Relaxed point defects in AgHF2 (I4/mcm)

Each is one defect in a periodic cell, named by the atoms that it adds and removes. Nearby atoms may have rearranged, and its site needn't be the most stable one. Unless it was free, the lattice is the bulk crystal's, which may come from another functional.

Cd in place of one Ag atom (Ag15CdF32H16, charge +1), loosely relaxed in r2SCAN:
64
Lattice="5.514 5.514 -5.7984 5.514 5.514 5.7984 5.514 -5.514 -5.7984" pbc="T T T"
Cd 11.012 -0.007 -10.161
F 9.206 0.732 -8.849
F 11.767 1.83 -8.849
Ag 8.255 2.736 -7.255
Ag 13.767 2.775 -7.258
F 6.31 -1.988 -5.809
F 9.057 -0.812 -5.81
H 8.253 0.006 -5.819
F 7.458 0.823 -5.826
F 10.22 1.968 -5.813
H 11.035 2.773 -5.821
F 11.853 3.57 -5.83
F 9.045 4.715 -5.804
H 5.575 -2.806 -5.743
H 5.457 2.803 -5.739
F 6.252 3.686 -5.657
F 14.719 4.781 -5.657
H 8.228 5.455 -5.738
H 13.832 5.567 -5.736
Ag 5.513 -0.005 -4.357
Ag 8.283 2.745 -4.357
Ag 13.772 2.747 -4.353
Ag 11.033 5.509 -4.358
H 5.459 -2.803 -2.97
H 5.573 2.8 -2.966
F 4.779 3.687 -3.049
F 7.346 4.774 -3.047
H 13.829 5.457 -2.97
H 8.23 5.569 -2.964
F 4.721 -1.985 -2.909
F 7.456 -0.823 -2.888
H 2.777 0.007 -2.887
H 8.252 -0.005 -2.893
F 3.579 0.82 -2.873
F 9.054 0.813 -2.9
F 6.31 1.985 -2.906
F 11.841 1.971 -2.895
H 11.026 2.775 -2.889
F 10.211 3.573 -2.877
F 13.015 4.719 -2.903
F 9.043 6.309 -2.901
F 11.854 7.456 -2.87
H 11.036 8.25 -2.887
Ag 5.516 -0.002 -1.45
Ag 11.026 0.004 -1.548
Ag 2.781 2.738 -1.459
Ag 8.291 2.77 -1.455
Ag 11.031 5.51 -1.453
Ag 5.512 5.511 -1.36
F 7.5 0.793 -0.004
F 4.692 1.937 -0.033
H 5.511 2.732 -0.015
F 6.325 3.537 -0.012
F 9.09 4.688 -0.034
H 8.292 5.504 -0.022
F 7.486 6.319 -0.015
F 10.242 7.493 -0.003
F 1.835 0.733 0.137
F 10.296 1.82 0.135
Ag 2.769 2.766 1.447
Ag 8.261 2.764 1.444
Ag 5.517 5.514 1.443
F 4.704 3.538 2.906
F 7.493 4.701 2.902

Cd in place of one Ag atom (Ag15CdF32H16, charge -1), relaxed in r2SCAN:
64
Lattice="5.514 5.514 -5.7984 5.514 5.514 5.7984 5.514 -5.514 -5.7984" pbc="T T T"
H 8.324 -0.042 -8.753
F 9.206 0.758 -8.845
F 11.797 1.834 -8.832
H 10.999 2.72 -8.734
Ag 8.256 2.725 -7.249
Ag 13.776 2.793 -7.244
H 5.571 -2.788 -5.753
F 6.308 -1.983 -5.828
F 9.064 -0.807 -5.795
H 8.262 0.005 -5.791
F 7.463 0.819 -5.791
F 10.228 1.977 -5.806
H 11.038 2.78 -5.806
F 11.852 3.58 -5.802
F 9.052 4.733 -5.839
H 8.249 5.471 -5.764
H 5.48 2.797 -5.739
F 6.282 3.68 -5.653
H 13.831 5.565 -5.733
F 14.712 4.763 -5.648
Ag 5.517 -0.002 -4.345
Ag 8.303 2.759 -4.346
Cd 5.532 5.523 -4.346
Ag 11.032 5.507 -4.343
H 5.567 2.807 -2.956
F 4.77 3.687 -3.043
F 7.356 4.766 -3.042
F 4.748 -1.986 -2.862
F 7.465 -0.804 -2.9
H 2.784 0.007 -2.882
H 8.268 0.007 -2.898
F 3.586 0.82 -2.888
F 9.07 0.818 -2.89
F 6.306 1.996 -2.884
F 11.855 1.975 -2.875
H 11.046 2.773 -2.88
F 10.23 3.577 -2.885
F 13.03 4.734 -2.876
H 8.24 5.564 -2.941
F 9.049 6.3 -2.866
F 11.848 7.456 -2.897
H 11.036 8.259 -2.898
Ag 8.303 2.783 -1.45
Ag 5.535 0.016 -1.446
Ag 2.803 2.74 -1.444
Ag 5.515 5.514 -1.36
Ag 11.046 5.523 -1.445
F 7.512 0.791 -0.005
F 4.714 1.939 0.01
H 5.527 2.741 0.005
F 6.337 3.543 -0.007
F 9.103 4.701 -0.01
H 8.302 5.517 -0.017
F 7.502 6.327 -0.024
F 10.255 7.507 -0.012
F 1.849 0.76 0.133
F 10.285 1.842 0.147
Ag 5.539 5.524 1.449
Ag 2.772 2.767 1.457
Ag 8.277 2.784 1.455
Ag 8.263 8.257 1.454
F 4.712 3.548 2.902
F 7.497 4.71 2.918
Ag 5.516 5.514 4.258
